Relaxed structures: AlGeTe

In AlGeTe, every Te atom was replaced by S or Se. Each began in the structure of AlGeTe, and the atoms and the lattice relaxed within its symmetry.

AlGeTe (R-3m), relaxed in LDA (VASP):
{"group": "R-3m", "cell": {"a": 4.031, "c": 34.855}, "sites": [["Al", "6c", 0, 0, 0.2486], ["Ge", "6c", 0, 0, 0.1785], ["Te", "6c", 0, 0, 0.3815]]}

AlGeTe (R-3m), relaxed in r2SCAN+D3(BJ) (VASP):
{"group": "R-3m", "cell": {"a": 4.051, "c": 35.481}, "sites": [["Al", "6c", 0, 0, 0.2472], ["Ge", "6c", 0, 0, 0.1782], ["Te", "6c", 0, 0, 0.384]]}

AlGeS (R-3m), relaxed in rev-vdW-DF2 (Quantum ESPRESSO):
{"group": "R-3m", "cell": {"a": 3.775, "c": 32.626}, "sites": [["Al", "6c", 0, 0, 0.2563], ["Ge", "6c", 0, 0, 0.1813], ["S", "6c", 0, 0, 0.3814]]}

AlGeS (R-3m), relaxed in LDA (VASP):
{"group": "R-3m", "cell": {"a": 3.74, "c": 32.07}, "sites": [["Al", "6c", 0, 0, 0.2574], ["Ge", "6c", 0, 0, 0.1816], ["S", "6c", 0, 0, 0.3801]]}

AlGeS (R-3m), relaxed in r2SCAN+D3(BJ) (VASP):
{"group": "R-3m", "cell": {"a": 3.746, "c": 32.507}, "sites": [["Al", "6c", 0, 0, 0.256], ["Ge", "6c", 0, 0, 0.1813], ["S", "6c", 0, 0, 0.3822]]}

AlGeSe (R-3m), relaxed in LDA (VASP):
{"group": "R-3m", "cell": {"a": 3.842, "c": 33.242}, "sites": [["Al", "6c", 0, 0, 0.2536], ["Ge", "6c", 0, 0, 0.1803], ["Se", "6c", 0, 0, 0.3806]]}

AlGeSe (R-3m), relaxed in r2SCAN+D3(BJ) (VASP):
{"group": "R-3m", "cell": {"a": 3.853, "c": 33.715}, "sites": [["Al", "6c", 0, 0, 0.2523], ["Ge", "6c", 0, 0, 0.18], ["Se", "6c", 0, 0, 0.3828]]}

AlGeSe (R-3m), held on the lattice of AlGeTe, relaxed in rev-vdW-DF2 (Quantum ESPRESSO):
{"group": "R-3m", "cell": {"a": 4.08, "c": 35.494}, "sites": [["Al", "6c", 0, 0, 0.2481], ["Ge", "6c", 0, 0, 0.1783], ["Se", "6c", 0, 0, 0.3903]]}

AlGeSe (R-3m), held on the lattice of AlGeTe, relaxed in LDA (VASP):
{"group": "R-3m", "cell": {"a": 4.031, "c": 34.86}, "sites": [["Al", "6c", 0, 0, 0.2487], ["Ge", "6c", 0, 0, 0.1784], ["Se", "6c", 0, 0, 0.3898]]}

AlGeSe (R-3m), held on the lattice of AlGeTe, relaxed in r2SCAN+D3(BJ) (VASP):
{"group": "R-3m", "cell": {"a": 4.052, "c": 35.485}, "sites": [["Al", "6c", 0, 0, 0.2474], ["Ge", "6c", 0, 0, 0.1783], ["Se", "6c", 0, 0, 0.3918]]}
